Relaxed structures from a DFT study of the etch step (*O)SiF3 + COF2(g) → *OCOF + SiF4(g) (COF2 breaking the last Si-O back bond; once the site has reacted with 2 HF) on α-cristobalite SiO2(101) with 4.9 F per nm²

They can include metastable forms, forms that only their symmetry keeps from distorting, and reference structures, such as a clean host or a free molecule. Many lattices were held, and may come from another functional. Learned potentials proposed many of the starting structures, and made any amorphous part.

A slab (1 C, 8 F, 10 H, 57 O and 31 Si atoms), relaxed in r2SCAN+rVV10 with the first 40 atoms held:
107
Lattice="12.8567 0 0 -2.0524 12.6918 0 0 0 25" pbc="T T F"
H 7.08 2.814 6
H 3.353 5.987 6
H -0.375 9.16 6
H 8.755 12.333 6
H 1.73 0.184 6.474
H 10.859 3.357 6.474
H 7.132 6.53 6.474
H 3.405 9.703 6.474
O 5.86 1.102 7.332
O 2.133 4.275 7.332
O 11.262 7.448 7.332
O 7.535 10.621 7.332
Si 6.589 2.542 7.355
Si 2.862 5.715 7.355
Si -0.866 8.888 7.355
Si 8.264 12.061 7.355
Si 2.254 0.295 7.843
O 9.267 0.518 7.774
Si 11.383 3.467 7.843
O 5.539 3.691 7.774
Si 7.656 6.64 7.843
O 1.812 6.864 7.774
Si 3.929 9.813 7.843
O 10.941 10.037 7.774
O 0 2.816 7.898
O 9.129 5.989 7.898
O 5.402 9.162 7.898
O 1.675 12.335 7.898
Si 5.232 0.017 8.345
O 2.383 1.84 8.29
Si 1.505 3.19 8.345
O 11.512 5.013 8.29
Si 10.634 6.363 8.345
O 7.785 8.186 8.29
Si 6.907 9.536 8.345
O 4.058 11.358 8.29
O 7.806 2.577 8.414
O 4.078 5.75 8.414
O 0.351 8.923 8.414
O 9.481 12.096 8.414
Si 9.099 1.718 8.844
Si 5.376 4.89 8.848
Si 1.651 8.065 8.843
Si 10.781 11.239 8.846
O 10.407 2.671 8.87
O 6.682 5.844 8.867
O 2.957 9.02 8.872
O -0.774 12.194 8.867
O 5.259 0.642 9.831
O 1.556 3.858 9.817
O 10.657 6.991 9.836
O 6.939 10.166 9.832
O 8.885 1.126 10.337
O 5.176 4.29 10.333
O 1.456 7.468 10.329
O 10.591 10.641 10.33
O 5.783 8.265 11.235
Si 4.731 0.372 11.338
O 0.418 2.085 11.315
Si 1.069 3.561 11.325
O 9.445 5.243 11.347
Si 10.139 6.705 11.338
Si 6.362 9.779 11.289
O 1.976 11.594 11.325
O 11.126 0.661 11.661
Si 9.643 1.257 11.748
O 3.607 1.473 11.722
O 5.147 10.781 11.69
O 7.315 3.745 11.805
Si 5.824 4.36 11.815
O -0.013 4.675 11.768
O 3.57 6.939 11.84
Si 2.102 7.608 11.804
O 9.071 7.835 11.773
Si -1.643 10.768 11.818
O -0.17 10.095 11.863
H 4.305 10.348 11.881
O 2.272 9.172 12.21
Si 12.59 0.981 12.263
O 9.69 2.777 12.272
Si 8.797 4.121 12.301
O 5.938 5.891 12.321
Si 5.09 7.247 12.276
O 7.579 9.921 12.345
Si 1.331 10.488 12.297
O -1.465 12.313 12.258
O 5.891 0.53 12.434
O 2.305 3.647 12.357
O 11.381 6.762 12.367
H 4.636 12.677 12.374
O 8.745 0.33 12.791
Si 3.529 2.685 12.786
O 4.893 3.534 12.827
Si -0.181 5.907 12.801
O 1.126 6.849 12.833
Si 8.89 9.082 12.791
O 10.211 9.998 12.812
F 12.517 1.576 13.713
F 5.101 7.93 13.696
F 8.773 4.67 13.774
F 1.341 11.016 13.777
C 7.163 12.369 13.854
F 3.255 2.126 14.224
F 8.655 8.534 14.241
F -0.4 5.353 14.251
O 8.279 12.305 14.251
F 6.142 11.761 14.444

A slab (1 C, 8 F, 10 H, 57 O and 31 Si atoms), relaxed in r2SCAN+rVV10 with the first 40 atoms held:
107
Lattice="12.8567 0 0 -2.0524 12.6918 0 0 0 25" pbc="T T F"
H 7.08 2.814 6
H 3.353 5.987 6
H -0.375 9.16 6
H 8.755 12.333 6
H 1.73 0.184 6.474
H 10.859 3.357 6.474
H 7.132 6.53 6.474
H 3.405 9.703 6.474
O 5.86 1.102 7.332
O 2.133 4.275 7.332
O 11.262 7.448 7.332
O 7.535 10.621 7.332
Si 6.589 2.542 7.355
Si 2.862 5.715 7.355
Si -0.866 8.888 7.355
Si 8.264 12.061 7.355
Si 2.254 0.295 7.843
O 9.267 0.518 7.774
Si 11.383 3.467 7.843
O 5.539 3.691 7.774
Si 7.656 6.64 7.843
O 1.812 6.864 7.774
Si 3.929 9.813 7.843
O 10.941 10.037 7.774
O 0 2.816 7.898
O 9.129 5.989 7.898
O 5.402 9.162 7.898
O 1.675 12.335 7.898
Si 5.232 0.017 8.345
O 2.383 1.84 8.29
Si 1.505 3.19 8.345
O 11.512 5.013 8.29
Si 10.634 6.363 8.345
O 7.785 8.186 8.29
Si 6.907 9.536 8.345
O 4.058 11.358 8.29
O 7.806 2.577 8.414
O 4.078 5.75 8.414
O 0.351 8.923 8.414
O 9.481 12.096 8.414
Si 9.101 1.717 8.847
Si 1.65 8.065 8.842
Si 10.78 11.238 8.843
O 10.408 2.669 8.868
Si 5.377 4.889 8.851
O 6.681 5.846 8.866
O 2.956 9.021 8.873
O -0.775 12.195 8.868
O 5.24 0.656 9.824
O 1.548 3.839 9.825
O 10.675 7.016 9.824
O 6.928 10.167 9.834
O 8.904 1.121 10.343
O 5.183 4.293 10.338
O 1.457 7.468 10.329
O 10.586 10.633 10.325
O 5.771 8.277 11.245
Si 4.702 0.36 11.321
Si 1.047 3.583 11.336
O 9.384 5.318 11.302
Si 10.126 6.749 11.319
Si 6.356 9.789 11.296
O 1.9 11.607 11.272
O 0.33 2.136 11.363
O 3.621 1.481 11.748
O 9.087 7.914 11.733
O 5.111 10.767 11.697
O 11.066 0.636 11.782
Si 9.616 1.332 11.773
O 7.325 3.77 11.817
Si 5.832 4.371 11.823
O -0.001 4.735 11.755
Si 2.094 7.63 11.806
H 4.268 10.3 11.788
Si -1.657 10.789 11.813
O 3.558 6.955 11.861
O -0.2 10.086 11.891
O 9.768 2.883 12.163
O 2.271 9.202 12.181
O -1.458 12.345 12.204
H 4.535 12.402 12.237
Si 12.558 0.986 12.289
Si 8.808 4.177 12.291
O 5.93 5.904 12.324
Si 5.082 7.257 12.289
Si 1.307 10.502 12.279
O 5.908 0.394 12.384
O 2.29 3.642 12.362
O 11.353 6.785 12.368
O 7.556 9.946 12.36
Si 3.528 2.701 12.8
O 4.892 3.546 12.83
Si -0.196 5.951 12.8
O 1.101 6.908 12.843
Si 8.879 9.123 12.784
O 10.174 10.08 12.831
O 8.725 0.497 12.888
F 8.853 4.77 13.743
F 5.099 7.936 13.71
F 12.515 1.492 13.777
F 1.35 11.05 13.752
C 8.084 0.986 13.947
F 3.252 2.15 14.241
O 7.903 2.119 14.248
F -0.408 5.378 14.244
F 8.666 8.544 14.225
F 5.609 12.655 14.676

A slab (1 C, 8 F, 10 H, 57 O and 31 Si atoms), relaxed in r2SCAN+rVV10 with the first 40 atoms held:
107
Lattice="12.8567 0 0 -2.0524 12.6918 0 0 0 25" pbc="T T F"
H 7.08 2.814 6
H 3.353 5.987 6
H -0.375 9.16 6
H 8.755 12.333 6
H 1.73 0.184 6.474
H 10.859 3.357 6.474
H 7.132 6.53 6.474
H 3.405 9.703 6.474
O 5.86 1.102 7.332
O 2.133 4.275 7.332
O 11.262 7.448 7.332
O 7.535 10.621 7.332
Si 6.589 2.542 7.355
Si 2.862 5.715 7.355
Si -0.866 8.888 7.355
Si 8.264 12.061 7.355
Si 2.254 0.295 7.843
O 9.267 0.518 7.774
Si 11.383 3.467 7.843
O 5.539 3.691 7.774
Si 7.656 6.64 7.843
O 1.812 6.864 7.774
Si 3.929 9.813 7.843
O 10.941 10.037 7.774
O 0 2.816 7.898
O 9.129 5.989 7.898
O 5.402 9.162 7.898
O 1.675 12.335 7.898
Si 5.232 0.017 8.345
O 2.383 1.84 8.29
Si 1.505 3.19 8.345
O 11.512 5.013 8.29
Si 10.634 6.363 8.345
O 7.785 8.186 8.29
Si 6.907 9.536 8.345
O 4.058 11.358 8.29
O 7.806 2.577 8.414
O 4.078 5.75 8.414
O 0.351 8.923 8.414
O 9.481 12.096 8.414
Si 9.1 1.719 8.842
Si 5.376 4.89 8.848
Si 1.65 8.065 8.843
Si 10.781 11.238 8.847
O 10.408 2.67 8.871
O 6.683 5.843 8.867
O 2.956 9.017 8.868
O -0.774 12.194 8.867
O 5.263 0.643 9.832
O 1.559 3.853 9.818
O 10.665 6.991 9.835
O 6.927 10.18 9.829
O 8.889 1.132 10.34
O 5.179 4.295 10.336
O 1.448 7.468 10.328
O 10.587 10.642 10.333
O 5.847 8.235 11.217
Si 4.724 0.341 11.328
O 0.426 2.058 11.297
Si 1.073 3.536 11.323
O 9.461 5.229 11.334
Si 10.161 6.688 11.338
Si 6.395 9.76 11.291
O 1.962 11.572 11.295
O 11.124 0.652 11.677
O 3.598 1.436 11.734
O 5.189 10.768 11.697
Si 9.649 1.264 11.75
O 7.318 3.749 11.807
Si 5.822 4.355 11.82
O -0.023 4.631 11.775
O 3.586 6.948 11.802
Si 2.105 7.594 11.801
O 9.093 7.808 11.789
Si -1.638 10.756 11.819
O -0.169 10.084 11.858
H 6.756 0.111 12.27
Si 12.597 0.97 12.262
O 9.693 2.779 12.282
Si 8.802 4.124 12.299
O 5.923 5.88 12.348
Si 5.101 7.25 12.252
O 2.242 9.14 12.252
Si 1.336 10.474 12.287
O -1.467 12.299 12.269
O 5.884 0.493 12.431
O 2.308 3.619 12.356
O 11.406 6.739 12.362
O 7.608 9.888 12.355
H 4.753 10.585 12.537
O 8.734 0.346 12.793
Si 3.533 2.658 12.787
O 4.898 3.505 12.818
Si -0.165 5.872 12.801
O 1.159 6.786 12.822
Si 8.917 9.053 12.807
O 10.229 9.979 12.821
F 12.529 1.58 13.707
F 5.096 7.972 13.657
F 8.778 4.686 13.768
F 1.35 11.041 13.755
C 7.139 12.372 13.85
F 3.264 2.111 14.231
F -0.393 5.329 14.254
F 8.685 8.511 14.259
O 8.24 12.322 14.283
F 6.11 11.721 14.396

A slab (1 C, 8 F, 10 H, 57 O and 31 Si atoms), relaxed in r2SCAN+rVV10 with the first 40 atoms held:
107
Lattice="12.8567 0 0 -2.0524 12.6918 0 0 0 25" pbc="T T F"
H 7.08 2.814 6
H 3.353 5.987 6
H -0.375 9.16 6
H 8.755 12.333 6
H 1.73 0.184 6.474
H 10.859 3.357 6.474
H 7.132 6.53 6.474
H 3.405 9.703 6.474
O 5.86 1.102 7.332
O 2.133 4.275 7.332
O 11.262 7.448 7.332
O 7.535 10.621 7.332
Si 6.589 2.542 7.355
Si 2.862 5.715 7.355
Si -0.866 8.888 7.355
Si 8.264 12.061 7.355
Si 2.254 0.294 7.843
O 9.266 0.518 7.774
Si 11.383 3.467 7.843
O 5.539 3.691 7.774
Si 7.656 6.64 7.843
O 1.812 6.864 7.774
Si 3.929 9.813 7.843
O 10.942 10.037 7.774
O 0 2.816 7.898
O 9.129 5.989 7.898
O 5.402 9.162 7.898
O 1.675 12.335 7.898
Si 5.232 0.017 8.345
O 2.383 1.84 8.29
Si 1.505 3.19 8.345
O 11.512 5.013 8.29
Si 10.634 6.363 8.345
O 7.785 8.186 8.29
Si 6.907 9.536 8.345
O 4.058 11.358 8.29
O 7.806 2.577 8.414
O 4.078 5.75 8.414
O 0.351 8.923 8.414
O 9.48 12.096 8.414
Si 9.103 1.721 8.84
Si 5.377 4.891 8.848
Si 1.651 8.066 8.845
Si 10.781 11.238 8.845
O 10.41 2.673 8.871
O 6.683 5.843 8.867
O 2.956 9.018 8.868
O -0.776 12.196 8.868
O 5.258 0.653 9.827
O 1.548 3.836 9.826
O 10.672 6.99 9.835
O 6.905 10.186 9.828
O 8.918 1.138 10.342
O 5.181 4.291 10.332
O 1.452 7.467 10.328
O 10.583 10.64 10.331
O 5.863 8.261 11.242
Si 4.69 0.368 11.316
O 0.325 2.095 11.319
Si 1.031 3.55 11.325
Si 10.16 6.713 11.339
Si 6.397 9.794 11.311
O 1.939 11.597 11.287
O 9.433 5.268 11.352
O 3.556 1.466 11.696
O 11.071 0.616 11.832
Si 9.622 1.294 11.776
O 7.304 3.752 11.835
Si 5.807 4.367 11.823
O -0.044 4.674 11.75
O 3.593 6.97 11.805
Si 2.11 7.609 11.8
O 9.107 7.853 11.769
Si -1.628 10.771 11.809
O 5.209 10.785 11.781
O -0.166 10.093 11.852
H 6.716 0.203 12.238
O 2.235 9.154 12.243
O -1.457 12.322 12.233
Si 12.581 0.973 12.297
O 9.7 2.818 12.272
Si 8.786 4.152 12.311
O 5.921 5.893 12.335
Si 5.106 7.273 12.265
O 7.637 9.935 12.348
Si 1.34 10.489 12.285
O 5.837 0.554 12.426
O 2.253 3.614 12.374
O 11.399 6.77 12.371
H 5.149 10.9 12.746
O 8.611 0.427 12.767
Si 3.501 2.668 12.774
O 4.856 3.531 12.809
Si -0.169 5.9 12.796
O 1.161 6.802 12.823
Si 8.93 9.085 12.799
O 10.237 10.023 12.835
F 5.105 7.952 13.687
F 12.571 1.527 13.767
F 8.772 4.693 13.787
F 1.339 11.059 13.751
C 6.736 12.497 13.918
F 3.253 2.095 14.212
F -0.392 5.338 14.243
F 8.701 8.531 14.248
O 6.013 11.675 14.376
F 9.897 0.221 14.533

A slab (1 C, 8 F, 10 H, 57 O and 31 Si atoms), relaxed in r2SCAN+rVV10 with the first 40 atoms held:
107
Lattice="12.8567 0 0 -2.0524 12.6918 0 0 0 25" pbc="T T F"
H 7.08 2.814 6
H 3.353 5.987 6
H -0.375 9.16 6
H 8.755 12.333 6
H 1.73 0.184 6.474
H 10.859 3.357 6.474
H 7.132 6.53 6.474
H 3.405 9.703 6.474
O 5.86 1.102 7.332
O 2.133 4.275 7.332
O 11.262 7.448 7.332
O 7.535 10.621 7.332
Si 6.589 2.542 7.355
Si 2.862 5.715 7.355
Si -0.866 8.888 7.355
Si 8.264 12.061 7.355
Si 2.254 0.295 7.843
O 9.267 0.518 7.774
Si 11.383 3.467 7.843
O 5.539 3.691 7.774
Si 7.656 6.64 7.843
O 1.812 6.864 7.774
Si 3.929 9.813 7.843
O 10.941 10.037 7.774
O 0 2.816 7.898
O 9.129 5.989 7.898
O 5.402 9.162 7.898
O 1.675 12.335 7.898
Si 5.232 0.017 8.345
O 2.383 1.84 8.29
Si 1.505 3.19 8.345
O 11.512 5.013 8.29
Si 10.634 6.363 8.345
O 7.785 8.186 8.29
Si 6.907 9.536 8.345
O 4.058 11.358 8.29
O 7.806 2.577 8.414
O 4.078 5.75 8.414
O 0.351 8.923 8.414
O 9.481 12.096 8.414
Si 9.1 1.717 8.846
Si 5.377 4.89 8.849
Si 1.651 8.066 8.842
Si 10.78 11.238 8.844
O 10.407 2.671 8.869
O 6.682 5.845 8.867
O 2.957 9.02 8.871
O -0.776 12.196 8.868
O 5.24 0.659 9.823
O 1.551 3.843 9.823
O 10.672 7.004 9.829
O 6.928 10.171 9.833
O 8.902 1.119 10.339
O 5.183 4.291 10.336
O 1.458 7.47 10.33
O 10.588 10.632 10.326
O 5.803 8.261 11.241
Si 4.712 0.35 11.321
Si 1.067 3.575 11.337
O 9.422 5.297 11.341
Si 10.148 6.739 11.332
Si 6.368 9.781 11.296
O 1.911 11.597 11.266
O 0.369 2.121 11.363
O 11.089 0.637 11.739
O 5.115 10.748 11.693
Si 9.621 1.296 11.768
O 3.628 1.465 11.759
O 7.332 3.752 11.804
Si 5.838 4.359 11.816
O 0.008 4.714 11.769
O 3.577 6.952 11.837
Si 2.11 7.623 11.801
O 9.099 7.888 11.753
Si -1.647 10.777 11.812
O -0.189 10.075 11.878
H 4.315 10.27 11.951
O 9.748 2.84 12.202
O 2.28 9.193 12.192
O -1.451 12.331 12.213
H 4.55 12.399 12.227
Si 12.571 0.977 12.277
Si 8.812 4.151 12.292
O 5.94 5.888 12.327
Si 5.099 7.247 12.279
Si 1.316 10.494 12.273
O 5.923 0.391 12.378
O 2.316 3.644 12.355
O 11.387 6.786 12.366
O 7.575 9.933 12.353
O 8.759 0.398 12.84
Si 3.541 2.692 12.802
O 4.913 3.526 12.829
Si -0.172 5.939 12.806
O 1.133 6.883 12.843
Si 8.891 9.11 12.793
O 10.191 10.059 12.831
F 5.103 7.93 13.698
F 1.35 11.05 13.743
F 12.496 1.486 13.764
F 8.803 4.684 13.769
C 8.177 0.592 14.018
F 3.259 2.155 14.247
F 8.675 8.538 14.236
F 8.007 1.906 14.253
F -0.393 5.379 14.253
O 5.783 12.445 14.771
